Relaxed structures: Al0.4375Ga0.5625P0.6875Sb0.3125/In0.4375Ga0.5625As0.9375P0.0625 on GaAs(001)

Each layer is strained to the substrate's lattice, and an alloy is one quasirandom cell.

A superlattice of the two layers (Al11As23Ga25In12P16Sb9), relaxed in r2SCAN:
96
Lattice="7.9917 0 0 0 7.9917 0 0 0 34.9869" pbc="T T T"
Ga 3.981 4.009 0.632
Ga 0.013 4.093 0.58
Al 0.152 7.91 0.685
Ga 3.844 7.939 0.785
Sb 1.973 4.049 2.213
Sb 6.017 4.067 2.191
P 1.954 7.909 2.226
Sb 6.021 7.906 2.183
Ga 1.879 1.862 3.572
Al 6.171 1.989 3.69
Al 1.993 6.115 3.8
Al 5.99 5.996 3.926
P 0.054 1.962 5.073
Sb 3.986 1.974 5.078
P 0.025 6.001 5.163
P 3.967 6.016 5.179
Al 0.013 0.021 6.441
Ga 0.036 3.947 6.418
Ga 3.977 4.092 6.555
Al 3.999 7.878 6.606
P 1.957 0.007 7.799
P 6.052 0.009 7.794
P 1.961 3.988 7.807
P 6.045 3.979 7.8
Ga 1.987 1.996 9.131
Ga 1.866 5.993 9.056
Al 6.161 6.008 9.061
Ga 6.008 1.971 9.157
P 0.021 1.98 10.478
P 3.972 1.95 10.462
P 0.026 6.031 10.482
Sb 3.99 6.001 10.502
Ga 0.007 4.014 11.704
Al 0.118 0.001 11.849
Ga 3.996 3.812 11.86
Ga 3.853 0.139 11.984
P 1.946 0.012 13.382
Sb 6.01 0.015 13.397
Sb 1.95 3.991 13.371
Sb 6.049 3.986 13.375
Ga 1.851 1.875 14.825
Al 2.002 6.135 14.869
Al 6.187 2.006 15.009
Al 5.954 5.993 15.017
P 0.022 6.03 16.183
Sb 3.958 2.063 16.345
P 3.941 5.968 16.274
P 0.076 1.963 16.354
In 0.049 4.06 17.767
Ga 3.934 4.182 17.813
In 0.01 7.927 17.838
In 3.982 7.855 17.939
As 5.896 4.127 19.25
As 2.085 4.137 19.364
As 1.966 7.875 19.516
As 6.021 7.894 19.479
In 2.044 2.051 20.894
In 5.933 2.079 20.852
Ga 5.985 5.938 20.869
Ga 2.003 5.956 20.96
As 7.957 5.884 22.284
As 4.028 5.981 22.348
As 7.972 2.119 22.418
As 4.003 1.996 22.564
Ga 7.958 4.041 23.846
Ga 4.01 4.052 23.85
In 7.955 7.961 23.838
Ga 4.021 7.923 23.855
As 1.986 4.104 25.19
As 5.987 4.022 25.284
As 2.09 7.88 25.304
As 5.889 7.986 25.4
In 2.033 2.037 26.734
Ga 5.946 2.047 26.733
Ga 1.987 5.947 26.749
Ga 6.004 5.964 26.752
P 7.989 5.972 28.02
As 7.885 2.001 28.167
As 4 5.881 28.15
As 4.092 2.128 28.294
In 7.969 7.886 29.646
In 7.948 4.084 29.688
In 4.013 7.953 29.688
Ga 4.04 4.061 29.756
As 2.078 4.092 31.173
As 5.914 4.103 31.303
As 1.985 7.902 31.251
As 6.002 7.878 31.302
In 1.993 2.024 32.714
Ga 2.036 5.975 32.695
In 5.993 1.973 32.796
Ga 5.957 6.014 32.807
As 0.044 6.018 34.106
As 3.95 6.012 34.219
As 3.954 1.943 34.377
As 0.035 1.986 34.379
